Pb4CCl4 (I4/mmm)

This crystal was modelled from Cd4CCl4 (I4/mmm; itself a randomly generated crystal) by replacing Cd by Pb.

The geometry is from r2SCAN (VASP, 520 eV cutoff) under symmetry constraints. Values from PBEsol (VASP) and the machine-learned potential PET-OMAD-S follow a separate relaxation.

Computing times, on virtual CPUs of a shared server
Method | k-points | One run
r2SCAN (VASP) | 6×6×6 | not given
r2SCAN (GPAW) | 6×6×6 | 6.5 min on 8 CPUs
PBEsol (VASP) | 6×6×6 | not given
revTPSS (VASP) | 6×6×6 | not given
PET-OMAD-S | n/a | under 1 s on 1 CPU
One run is the wall time to compute the 9-atom cell from scratch, at fixed geometry with those k-points, plus any analysis of its bands, orbitals and charges, which differs between methods.

A machine-learned potential finds that this structure, once disturbed, distorts and gains at least 146 meV per atom. The density of states is a broadened average over interpolated bands, and can be 20% or more from the value at the Fermi level itself. The formation energy's elemental references include diamond-cubic C.

Property | Method and value
Formation energy (eV/atom) | r2SCAN gives −0.373, PBEsol gives −0.241, PET-OMAD-S gives −0.257
Volume per atom (Å³) | r2SCAN gives 25.28, PBEsol gives 24.30, PET-OMAD-S gives 24.36
Bulk modulus (GPa) | PET-OMAD-S gives 48
Density of states at E_F (states/eV per atom) | r2SCAN gives 0.27, PBEsol gives 0.28

It has no band gap in r2SCAN, and the states at the Fermi level are mainly Pb p and Cl p. With 9×9×9 k-points in place of 6×6×6, r2SCAN gives a density of states at E_F of 0.35 states/eV per atom.

At 0 K, PET-OMAD-S finds it unstable, with imaginary vibration at the zone centre (down to 119i cm⁻¹).

{"space_group": "I4/mmm (No. 139)", "abc_angstrom": [5.36, 5.36, 15.838], "angles": [90, 90, 90], "sites": [["C", "2b", 0, 0, 0.5], ["Cl", "4e", 0, 0, 0.103], ["Cl", "4d", 0, 0.5, 0.25], ["Pb", "4c", 0, 0.5, 0], ["Pb", "4e", 0, 0, 0.3361]]}